Relaxed structures from a DFT study of the reaction Si-O + H2 → Si-H + H-O of one molecule with one Si-O bond in porous organosilicate glass (SiCOH) with two methyl groups to three Si (modelled as Si27C18O45H54)

They can include metastable forms, forms that only their symmetry keeps from distorting, and reference structures, such as a clean host or a free molecule. Many lattices were held, and may come from another functional. Learned potentials proposed many of the starting structures, and made any amorphous part.

A cell of the film with the gas or its products, at a minimum along the reaction's path (18 C, 56 H, 45 O and 27 Si atoms), relaxed in r2SCAN+rVV10:
146
Lattice="12.8993 0.5674 -0.1927 0.5635 13.8189 0.6323 -0.2116 0.6282 13.1266" pbc="T T T"
H 8.206 2.735 -0.007
Si 7.615 0.369 0.133
O 0.89 2.911 0.384
H 3.837 0.405 0.519
O 10.214 6.672 0.552
C 7.626 2.119 0.687
O 1.133 12.288 0.712
H 6.619 2.537 0.771
O 7.097 10.708 0.982
O 9.647 13.514 0.989
O 2.008 6.089 1.185
O 0.848 0.601 1.634
O 10.994 11.343 1.612
O 7.08 13.308 1.587
H 8.106 2.192 1.669
H 4.346 11.779 1.733
Si 0.565 2.176 1.778
O 12.461 6.647 1.941
O 11.919 3.04 1.997
Si 10.836 6.604 2.055
Si 6.76 11.801 2.133
Si 10.664 12.874 2.065
O 12.042 13.707 2.084
Si 0.758 12.931 2.158
H 1.019 8.815 2.282
Si 1.113 6.395 2.508
C 4.994 11.666 2.609
O 10.437 5.15 2.696
H 4.637 1.13 2.818
H 10.534 8.936 2.762
H 3.974 1.463 2.891
O 1.525 2.777 2.945
H 9.081 7.979 3.078
C 10.175 7.96 3.101
C 1.324 8.126 3.076
H 4.796 10.684 3.05
Si 11.252 3.869 3.231
H 2.365 8.337 3.339
H 2.397 11.499 3.29
H 4.724 12.431 3.344
O 7.744 11.503 3.399
H 0.746 10.926 3.541
C 1.372 11.822 3.486
O 10.007 12.884 3.54
H 7.383 2.953 3.675
O 1.588 5.35 3.666
O 10.248 2.911 4.046
H 0.706 8.327 3.958
Si 1.196 3.855 4.128
H 10.488 7.822 4.142
O 12.483 4.338 4.204
H 5.79 2.614 4.379
Si 8.703 12.365 4.391
H 1.345 12.312 4.463
H 12.698 1.153 4.553
C 6.861 2.669 4.593
H 11.993 13.784 4.808
O 7.849 13.665 4.884
H 2.441 0.444 5.112
Si 7.494 1.088 5.285
Si 10.488 1.901 5.317
H 7.014 3.477 5.318
H 9.815 10.457 5.449
O 2.011 3.486 5.455
O 9.085 1.165 5.621
C 12.357 14.483 5.565
H 3.972 1.022 5.79
C 9.277 11.342 5.802
C 2.92 0.826 6.02
H 8.435 11.011 6.418
H 9.952 11.923 6.439
H 12.647 13.921 6.459
Si 2.077 2.344 6.625
O 10.862 2.807 6.608
O 6.732 0.743 6.68
H 12.34 5.499 6.718
O 0.559 1.987 7.075
H 3.45 13.857 7.413
Si 12.123 3.211 7.544
C 12.262 5.038 7.708
O 2.846 3.024 7.881
H 8.108 3.328 7.892
Si 6.666 1.347 8.188
H 11.384 5.458 8.21
O 5.272 2.156 8.351
H 11.872 12.373 8.404
H 9.035 1.967 8.523
H 0.245 4.744 8.485
C 8.068 2.475 8.576
O 11.861 2.484 8.978
Si 3.89 2.628 9.057
H 10.258 12.346 9.145
C 11.289 12.692 9.273
H 11.285 13.787 9.291
H 4.517 4.942 9.533
H 7.942 2.861 9.594
O 7.23 13.888 9.832
O 3.27 1.372 9.892
C 4.177 4.092 10.133
H 9.521 5.876 10.206
Si 12.088 2.667 10.568
H 3.259 4.389 10.65
O 12.281 10.407 10.704
Si 12.024 12.024 10.813
H 4.944 3.887 10.887
H 8.474 7.104 10.93
O -0.001 3.506 10.975
H 9.824 3.44 11.137
H 3.631 7.367 11.071
H 7.353 9.147 11.081
C 9.153 6.279 11.155
O 0.138 0.923 11.327
H 9.972 1.681 11.301
O 0.549 12.166 11.336
Si 6.975 13.53 11.377
C 10.485 2.635 11.471
O 11.323 8.078 11.496
O 7.06 0.89 11.668
H 8.575 5.497 11.657
O 7.668 12.111 11.693
O 5.398 13.413 11.709
H 5.82 9.583 11.843
Si 12.314 9.295 11.884
Si 4.048 14.308 11.876
O 1.246 5.595 11.969
C 6.88 9.396 12.036
O 2.836 13.234 12.028
O 11.024 12.253 12.098
Si 10.543 6.839 12.216
C 3.576 7.222 12.154
Si 0.157 4.446 12.278
O 0.914 8.198 12.309
Si 1.245 13.264 12.288
H 4.221 6.378 12.418
O 11.618 5.64 12.46
H 10.634 2.739 12.552
H 3.974 8.118 12.639
C 3.569 1.596 12.71
H 4.449 2.246 12.665
Si 1.854 6.925 12.7
H 6.966 8.531 12.7
H 2.682 2.237 12.752
Si 7.667 10.883 12.762
O 9.221 10.572 13.125
O 11.783 10.018 13.255
Si 10.684 11.219 13.309

A cell of the film with the gas or its products, at a minimum along the reaction's path (18 C, 56 H, 45 O and 27 Si atoms), relaxed in r2SCAN+rVV10:
146
Lattice="12.8993 0.5674 -0.1927 0.5635 13.8189 0.6323 -0.2116 0.6282 13.1266" pbc="T T T"
O 0.728 3.022 0.533
O 10.383 6.861 0.487
H 6.129 8.39 0.492
Si 7.552 0.841 0.599
H 7.791 7.78 0.62
H 3.874 0.73 0.686
O 1.178 12.331 0.873
O 7.446 10.999 1.041
O 10.744 11.572 1.123
H 8.261 3.095 1.15
O 2.258 6.152 1.2
O 9.6 13.979 1.176
H 4.435 11.771 1.307
C 7.611 2.359 1.64
O 0.707 0.693 1.739
H 6.62 2.809 1.757
O 12.667 6.71 1.824
O 7.049 13.551 1.762
Si 0.442 2.265 1.921
Si 11.042 6.816 1.973
Si 10.56 12.943 1.955
Si 6.757 11.985 2.127
O 11.992 13.651 2.138
O 11.819 3.138 2.22
H 1.166 8.879 2.248
C 4.947 11.706 2.271
Si 0.711 12.984 2.285
Si 1.302 6.459 2.482
H 10.918 9.205 2.528
H 8.027 2.165 2.631
O 10.538 5.438 2.692
H 4.745 10.719 2.699
H 4.511 12.456 2.941
O 1.459 2.842 3.05
C 1.469 8.196 3.05
C 10.522 8.278 2.954
H 9.43 8.361 2.983
H 2.501 8.428 3.328
Si 11.237 4.151 3.362
O 9.958 12.578 3.406
H 0.9 10.968 3.643
O 7.471 11.665 3.561
O 1.722 5.426 3.674
H 2.412 11.879 3.686
C 1.323 11.976 3.691
H 0.834 8.387 3.922
H 10.875 8.194 3.987
H 5.148 1.747 4.077
H 6.313 3.079 4.106
Si 1.222 3.982 4.192
O 10.145 3.407 4.268
O 12.511 4.613 4.278
Si 8.678 12.363 4.397
H 1.019 12.421 4.643
C 5.883 2.268 4.699
H 11.279 14.182 4.728
H 2.167 0.573 4.896
H 12.121 1.131 4.858
O 8.177 13.84 4.857
C 11.079 0.828 5.015
Si 7.196 1.134 5.321
Si 10.084 2.308 5.475
H 5.35 2.72 5.542
O 2.011 3.569 5.529
H 9.425 10.315 5.515
O 8.52 1.987 5.718
H 3.671 0.803 5.805
C 9.165 11.329 5.831
C 2.581 0.765 5.892
H 10.038 11.761 6.332
H 11.638 13.897 6.444
Si 1.911 2.327 6.596
H 8.352 11.267 6.56
O 10.637 2.983 6.844
H 12.175 5.64 6.939
O 0.342 2.109 6.955
H 2.889 13.738 7.172
O 7.258 14.187 7.306
Si 12.018 3.304 7.636
O 2.701 2.8 7.928
C 12.22 5.114 7.898
Si 6.419 0.843 8.201
O 5.121 1.823 8.202
H 8.12 2.612 8.241
H 12.882 12.506 8.314
H 11.431 5.516 8.542
H 0.282 4.767 8.565
H 11.128 12.339 8.553
C 7.859 1.775 8.895
H 8.753 1.147 8.985
Si 3.856 2.454 9.009
O 11.951 2.488 9.044
C 12.051 12.738 8.987
H 11.966 13.828 9.052
H 4.658 4.767 9.199
O 6.664 13.316 9.7
H 7.625 2.196 9.881
C 4.327 3.995 9.9
O 3.291 1.33 10.039
H 9.371 6.064 10.198
H 3.469 4.387 10.458
Si 12.181 2.639 10.638
H 5.14 3.816 10.612
O 12.553 10.394 10.565
Si 12.346 12.019 10.645
H 3.457 7.244 10.848
H 8.502 7.422 10.922
H 9.879 3.369 11.133
O 0.11 3.46 11.081
C 9.09 6.528 11.149
Si 6.783 12.963 11.276
O 0.203 0.858 11.367
H 10.103 1.623 11.381
O 11.432 8.124 11.355
C 10.564 2.608 11.52
O 0.785 12.075 11.523
O 6.786 11.371 11.57
O 11.062 12.291 11.636
H 8.452 5.828 11.696
Si 12.386 9.353 11.8
H 8.545 14.334 11.781
C 3.542 7.247 11.939
O 8.223 13.433 11.876
O 1.225 5.625 12.068
Si 10.579 6.966 12.126
O 5.555 13.662 12.063
Si 4.123 14.427 12.103
H 4.255 6.468 12.226
H 3.951 8.215 12.241
H 6.771 8.467 12.174
H 6.979 1.885 12.347
Si 0.122 4.48 12.334
O 11.542 5.667 12.317
O 2.973 13.292 12.317
O 0.923 8.236 12.459
Si 1.364 13.254 12.457
H 10.67 2.762 12.599
O 9.137 10.664 12.606
H 4.334 2.576 12.722
Si 1.907 6.961 12.713
C 3.533 1.838 12.838
H 2.58 2.378 12.846
Si 7.529 10.696 12.87
Si 10.563 11.361 12.88
O 11.685 10.176 13.027
C 6.894 8.992 13.125

A cell of the film after the reaction (18 C, 56 H, 45 O and 27 Si atoms), relaxed in r2SCAN+rVV10:
146
Lattice="12.8993 0.5674 -0.1927 0.5635 13.8189 0.6323 -0.2116 0.6282 13.1266" pbc="T T T"
H 7.725 7.643 0.438
H 6.048 8.216 0.379
Si 7.571 0.82 0.461
O 0.748 3.051 0.536
O 10.254 6.796 0.529
H 3.796 0.546 0.613
O 7.117 10.873 0.947
O 1.291 12.333 0.892
H 8.174 3.079 1.138
O 9.643 13.993 1.07
O 2.128 6.245 1.213
O 10.638 11.541 1.282
C 7.594 2.272 1.603
H 4.308 11.928 1.609
O 7.089 13.484 1.586
O 0.74 0.713 1.744
H 6.587 2.652 1.802
Si 0.457 2.283 1.919
O 12.539 6.716 1.853
Si 10.914 6.762 2.016
Si 10.567 13.019 1.956
O 12.04 13.651 2.041
Si 6.733 11.974 2.07
O 11.823 3.133 2.197
H 0.972 8.922 2.286
Si 0.76 12.999 2.276
Si 1.167 6.506 2.502
C 4.949 11.849 2.493
H 8.069 2.035 2.558
H 10.745 9.14 2.611
O 10.457 5.366 2.734
C 10.35 8.2 3.009
H 9.257 8.269 3.016
H 4.745 10.884 2.97
O 1.449 2.876 3.062
C 1.288 8.242 3.084
H 4.669 12.639 3.198
Si 11.206 4.089 3.368
H 2.314 8.498 3.368
O 7.644 11.615 3.38
O 9.989 12.852 3.454
O 1.62 5.472 3.68
H 0.895 10.998 3.663
H 2.434 11.864 3.658
C 1.349 11.993 3.692
H 10.683 8.101 4.048
H 0.646 8.411 3.954
Si 1.177 4.011 4.203
H 5.426 2.319 4.271
H 6.903 3.293 4.255
O 10.155 3.266 4.263
O 12.465 4.574 4.296
Si 8.665 12.45 4.327
H 1.085 12.456 4.646
H 12.461 1.274 4.681
O 7.913 13.833 4.747
H 11.685 14.118 4.664
C 6.315 2.59 4.85
H 2.294 0.66 4.866
C 11.488 0.828 4.915
Si 7.306 1.108 5.311
Si 10.297 2.13 5.436
O 1.994 3.646 5.536
H 9.627 10.52 5.492
H 3.842 1.038 5.643
O 8.828 1.523 5.699
C 2.772 0.894 5.824
H 5.977 3.109 5.753
C 9.184 11.475 5.792
H 12.212 13.919 6.348
H 9.936 12.032 6.361
H 8.338 11.274 6.455
Si 2.026 2.39 6.59
O 10.774 2.852 6.809
H 12.237 5.564 6.886
O 0.492 2.07 7.018
H 3.225 13.846 7.117
O 7.24 14.19 7.25
Si 12.116 3.242 7.636
O 2.848 2.896 7.891
C 12.243 5.064 7.859
Si 6.484 0.803 8.17
H 8.159 2.592 8.235
O 5.206 1.801 8.251
H 11.403 5.452 8.445
H 12.489 12.514 8.378
H 0.266 4.762 8.576
H 10.749 12.464 8.724
H 8.866 1.08 8.79
C 7.96 1.693 8.828
Si 3.93 2.453 9.014
O 12.024 2.46 9.062
C 11.718 12.811 9.097
H 11.709 13.905 9.146
H 4.804 4.722 9.34
O 6.741 13.238 9.62
H 7.797 1.992 9.868
O 3.273 1.307 9.963
C 4.415 3.935 9.992
H 9.385 6 10.209
H 3.552 4.338 10.534
O 12.321 10.463 10.629
Si 12.174 2.672 10.658
H 5.192 3.689 10.724
Si 12.098 12.083 10.733
H 3.399 7.311 10.888
H 8.436 7.311 10.917
O 0.089 3.505 11.09
H 9.887 3.475 11.055
C 9.058 6.444 11.155
Si 6.774 12.883 11.198
H 10.014 1.73 11.326
O 11.303 8.149 11.427
O 6.798 11.276 11.446
O 0.178 0.914 11.47
C 10.525 2.688 11.471
O 0.545 12.149 11.57
H 8.992 13.245 11.598
H 8.438 5.71 11.68
Si 12.251 9.388 11.845
O 10.826 12.315 11.775
O 5.498 13.538 11.937
O 8.108 13.515 11.891
C 3.459 7.358 11.98
H 6.666 8.397 12.014
Si 4.08 14.328 11.993
O 1.178 5.686 12.075
O 2.893 13.213 12.129
H 6.983 1.935 12.248
Si 10.502 6.936 12.171
H 4.196 6.621 12.312
H 3.821 8.353 12.252
Si 0.105 4.515 12.351
O 11.522 5.686 12.368
O 0.819 8.298 12.425
Si 1.311 13.267 12.446
H 10.601 2.85 12.553
H 4.306 2.407 12.702
Si 1.817 7.041 12.723
C 3.486 1.684 12.777
H 2.545 2.243 12.78
Si 7.388 10.601 12.822
O 9.021 10.628 12.756
C 6.801 8.87 12.99
Si 10.437 11.332 13.038
O 11.593 10.185 13.118

A cell of the film after the gas was taken out (18 C, 54 H, 45 O and 27 Si atoms), relaxed in r2SCAN+rVV10:
144
Lattice="12.8993 0.5674 -0.1927 0.5635 13.8189 0.6323 -0.2116 0.6282 13.1266" pbc="T T T"
H 8.185 2.699 0.037
O 0.856 2.89 0.467
H 3.851 0.408 0.631
O 10.178 6.651 0.587
C 7.636 2.089 0.762
O 1.107 12.277 0.817
H 6.63 2.503 0.874
Si 8.182 14.153 0.854
O 7.033 10.675 1.038
O 9.653 13.482 1.068
O 1.973 6.066 1.26
O 0.821 0.596 1.736
H 8.151 2.183 1.724
O 11.01 11.316 1.679
O 7.097 13.268 1.688
Si 0.528 2.171 1.869
H 4.331 11.786 1.865
O 12.416 6.638 1.995
O 11.878 3.031 2.08
Si 10.79 6.596 2.095
Si 10.661 12.837 2.149
Si 6.753 11.759 2.214
O 12.026 13.687 2.198
H 0.964 8.81 2.319
Si 0.741 12.922 2.265
Si 1.065 6.392 2.571
O 10.388 5.146 2.745
C 4.995 11.669 2.728
H 10.486 8.934 2.772
O 1.478 2.79 3.035
H 9.025 7.989 3.08
C 10.118 7.963 3.119
C 1.272 8.13 3.119
H 4.781 10.7 3.19
Si 11.202 3.873 3.302
H 2.314 8.345 3.376
H 2.409 11.541 3.422
O 7.755 11.405 3.452
H 4.762 12.453 3.457
H 0.775 10.904 3.624
C 1.368 11.823 3.594
O 9.989 12.824 3.617
H 7.272 2.83 3.715
O 1.531 5.364 3.748
H 0.657 8.339 4
H 5.66 2.22 4.127
O 10.191 2.928 4.122
Si 1.14 3.869 4.213
H 10.416 7.841 4.165
O 12.425 4.352 4.278
C 6.649 2.457 4.532
Si 8.713 12.24 4.468
H 12.602 1.127 4.637
H 1.297 12.301 4.574
H 11.887 13.77 4.892
O 7.844 13.494 5.032
H 2.402 0.495 5.115
Si 7.404 0.99 5.347
H 6.526 3.273 5.252
Si 10.402 1.909 5.391
H 9.875 10.306 5.422
O 1.949 3.508 5.547
C 12.254 14.47 5.647
O 8.979 1.21 5.681
C 9.333 11.168 5.822
H 3.918 1.035 5.86
C 2.858 0.837 6.051
H 8.51 10.801 6.442
H 10.016 11.733 6.466
H 12.531 13.91 6.546
Si 2.013 2.339 6.691
O 10.79 2.793 6.694
O 6.66 0.691 6.762
H 12.247 5.487 6.822
O 0.491 1.975 7.124
H 3.362 13.84 7.411
Si 12.063 3.187 7.62
C 12.195 5.012 7.806
H 8.032 3.307 7.92
O 2.776 2.984 7.967
Si 6.607 1.32 8.259
H 11.326 5.421 8.333
O 5.207 2.12 8.423
H 11.891 12.354 8.478
H 8.974 1.967 8.573
C 8.002 2.466 8.62
H 0.191 4.717 8.567
O 11.832 2.446 9.053
Si 3.834 2.607 9.137
H 10.272 12.331 9.208
C 11.302 12.676 9.342
H 11.3 13.771 9.359
H 7.875 2.871 9.631
H 4.473 4.928 9.564
O 7.193 13.878 9.921
O 3.226 1.369 10.008
C 4.126 4.093 10.181
H 9.511 5.838 10.243
Si 12.058 2.637 10.643
H 3.204 4.404 10.684
O 12.274 10.385 10.768
H 4.887 3.904 10.947
Si 12.019 12.001 10.888
H 8.458 7.068 10.956
O -0.024 3.472 11.051
H 3.603 7.34 11.149
H 9.791 3.413 11.187
C 9.139 6.245 11.188
H 7.375 9.116 11.152
O 0.102 0.893 11.413
H 9.941 1.656 11.369
O 0.541 12.135 11.44
C 10.45 2.613 11.536
O 11.304 8.05 11.538
Si 6.947 13.51 11.465
H 8.56 5.465 11.692
O 7.627 12.081 11.761
O 5.371 13.41 11.807
Si 12.291 9.265 11.941
H 5.823 9.515 11.896
O 1.226 5.563 12.044
Si 4.024 14.303 11.987
C 6.885 9.353 12.101
O 2.816 13.228 12.149
C 3.55 7.198 12.232
O 11 12.223 12.159
Si 10.519 6.812 12.257
Si 0.132 4.417 12.351
O 0.889 8.167 12.378
Si 1.223 13.244 12.392
O 7.614 14.675 12.393
O 11.591 5.616 12.52
H 4.2 6.359 12.498
H 10.588 2.728 12.618
H 3.943 8.098 12.714
C 3.569 1.595 12.82
H 4.45 2.241 12.753
Si 1.828 6.896 12.775
H 6.984 8.49 12.766
Si 7.634 10.857 12.833
H 2.685 2.24 12.872
O 9.187 10.574 13.22
O 11.746 9.981 13.31
Si 10.663 11.196 13.376
